Relaxed structures: Pm-3m Pd3Sn(100) on Fd-3m Ge(100)

1 cell of Pd3Sn(100) on 1 of Ge(100), with [001] along [011]; the film is strained by +0.2% and +0.2% in the plane and −0.1% along its normal. The learned potential PET-MAD placed the film on the substrate, for up to three pairs of terminations. DFT then relaxed up to 6 Å on each side of the interface, with the rest of the substrate held and the rest of the film rigid, and the same atoms of each slab alone.

The interface (16 Ge, 2 H, 9 Pd and 3 Sn atoms), relaxed in r2SCAN+rVV10:
30
Lattice="4.0008 0 0 0 4.0008 0 0 0 48" pbc="T T F"
H 1.194 2.016 7.208
H 2.812 2.007 7.214
Ge 0.005 2.009 8.153
Ge 0.003 0.008 9.53
Ge 2.004 0.005 10.939
Ge 2.001 2.005 12.36
Ge 0 2 13.777
Ge 0 0 15.191
Ge 2 0 16.606
Ge 2 2 18.02
Ge 0 2 19.435
Ge 0 0 20.849
Ge 2 0 22.264
Ge 2 2 23.678
Ge 4 1.997 25.112
Ge 3.999 3.997 26.532
Ge 1.998 3.993 27.952
Ge 1.997 1.992 29.382
Pd 3.997 1.99 30.867
Pd 1.997 3.991 30.887
Sn 3.997 3.99 32.847
Pd 1.997 1.99 32.889
Pd 3.997 1.99 34.845
Pd 1.998 3.991 34.85
Pd 1.996 1.991 36.826
Sn 3.999 3.989 36.791
Pd 0.001 1.989 38.81
Pd 2.003 3.99 38.812
Sn 0.001 3.99 40.735
Pd 2 1.992 40.767

The strained slab of Pm-3m Pd3Sn(100) alone (9 Pd and 3 Sn atoms), relaxed in r2SCAN+rVV10:
12
Lattice="4.0008 0 0 0 4.0008 0 0 0 23.04" pbc="T T F"
Pd 3.999 1.988 6.629
Pd 1.998 3.989 6.629
Pd 1.998 1.988 8.546
Sn 3.999 3.989 8.454
Pd 3.998 1.988 10.504
Pd 1.999 3.989 10.504
Sn 4 3.988 12.441
Pd 1.997 1.989 12.476
Pd 0.002 1.988 14.46
Pd 2.004 3.989 14.462
Pd 2.001 1.99 16.417
Sn 0.002 3.988 16.385
